Relaxed point defects in Mg4Rh7As6 (Im-3m)

Each is one defect in a periodic cell, named by the atoms that it adds and removes. Nearby atoms may have rearranged, and its site needn't be the most stable one. Unless it was free, the lattice is the bulk crystal's, which may come from another functional.

One interstitial He atom (As6HeMg4Rh7), relaxed in r2SCAN with the lattice free:
18
Lattice="4.0975 4.0749 -4.075 4.075 4.0975 4.075 4.0524 -4.0524 4.0524" pbc="T T T"
Rh 4.077 2.088 -0.095
Rh 6.101 4.112 -0.095
As 4.112 4.077 1.393
Rh 4.044 0.037 1.94
Rh 8.152 4.145 1.94
Mg 6.089 2.099 1.973
As 8.075 0.113 2.491
As 4 1.536 3.937
As 6.652 4.188 3.937
As 4.089 -1.418 4.026
Rh 6.078 0.07 3.991
Rh 8.119 2.11 3.991
As 9.606 4.099 4.026
He 5.443 2.746 5.379
Mg 6.067 -1.998 6.003
Mg 10.186 2.122 6.003
Mg 6.42 1.768 6.357
Rh 8.064 0.124 8.001
